Relaxed point defects in SnHf3O8 (Cmmm)

Each is one defect in a periodic cell, named by the atoms that it adds and removes. Nearby atoms may have rearranged, and its site needn't be the most stable one. Unless it was free, the lattice is the bulk crystal's, which may come from another functional.

One O vacancy (Hf24O63Sn8, charge +2), loosely relaxed in r2SCAN:
95
Lattice="6.802 -6.8374 -6.4325 6.802 6.8374 -6.4325 6.802 -6.8374 6.4325" pbc="T T T"
O 13.601 -1.193 -11.272
O 11.571 0.043 -9.667
O 12.294 -3.363 -9.647
O 14.91 -3.361 -9.647
Hf 13.601 -0.204 -9.454
O 10.207 -4.746 -8.041
O 16.997 -4.747 -8.04
Hf 13.603 -3.486 -8.016
O 10.191 -2.077 -8.03
Hf 10.195 0.012 -8.037
O 10.199 2.092 -8.04
O 13.601 -1.391 -7.939
O 8.83 -6.809 -6.423
O 18.375 -6.808 -6.424
O 8.105 -3.485 -6.377
Sn 10.202 -3.422 -6.43
O 12.274 -3.435 -6.433
O 14.931 -3.433 -6.433
Sn 17.003 -3.421 -6.43
O 8.869 0.026 -6.441
O 11.535 0.002 -6.432
O 8.115 3.468 -6.443
O 13.601 -8.195 -4.832
Hf 10.211 -6.833 -4.824
Hf 16.993 -6.833 -4.825
O 13.603 -5.541 -4.828
O 10.212 -4.759 -4.833
O 16.99 -4.759 -4.833
Hf 13.603 -3.451 -4.83
Hf 6.8 -3.13 -4.822
O 10.164 -2.078 -4.83
O 13.601 -1.349 -4.823
O 6.8 -1.219 -4.834
Hf 10.201 0.013 -4.827
O 6.8 1.385 -4.834
O 10.188 2.098 -4.83
Hf 6.8 3.43 -4.832
O 5.501 -3.489 -3.275
O 8.1 -3.488 -3.275
O 14.919 -10.267 -3.204
Hf 10.207 -10.247 -3.217
Hf 16.997 -10.247 -3.218
O 11.514 -6.857 -3.217
Hf 13.602 -6.883 -3.228
O 15.691 -6.859 -3.217
O 8.83 -6.796 -3.234
Hf 10.209 -3.425 -3.225
O 12.274 -3.448 -3.233
O 14.93 -3.446 -3.233
Hf 16.995 -3.425 -3.225
O 4.729 0.027 -3.216
O 8.871 0.025 -3.216
O 11.523 0.011 -3.224
Hf 6.8 0.082 -3.178
O 13.602 -1.401 -1.73
Hf 13.602 -10.284 -1.605
O 10.213 -8.915 -1.597
O 13.602 -8.192 -1.571
Hf 10.206 -6.826 -1.605
O 6.801 -5.549 -1.612
O 13.603 -5.516 -1.645
O 10.202 -4.746 -1.607
Hf 13.603 -3.472 -1.642
Hf 6.8 -3.45 -1.617
O 3.408 -2.078 -1.621
O 10.193 -2.079 -1.621
O 6.799 -1.35 -1.647
Hf 3.405 0.009 -1.623
Hf 10.195 0.009 -1.623
O 6.801 1.32 -1.57
Sn 13.602 -0.185 -0.159
O 8.868 -6.837 -0.001
O 11.534 -6.81 -0.009
Sn 13.603 -6.765 -0.033
Sn 3.4 -3.408 -0.005
O 5.48 -3.43 -0.016
O 8.121 -3.429 -0.016
Sn 10.201 -3.408 -0.005
O 12.288 -3.371 -0.01
O 4.718 -0.014 -0.007
Sn 6.801 -0.047 0.006
O 8.882 -0.016 -0.007
O 12.298 -10.324 0.056
Sn 6.8 -6.821 0.056
O 10.239 -8.915 1.603
Hf 10.202 -6.825 1.605
O 6.801 -5.489 1.606
O 10.213 -4.74 1.603
Hf 6.8 -3.419 1.604
O 3.397 -2.077 1.603
O 10.204 -2.076 1.603
Hf 6.8 -6.826 3.164
O 8.88 -6.827 3.208
O 5.484 -3.431 3.228
O 6.801 -5.546 4.84
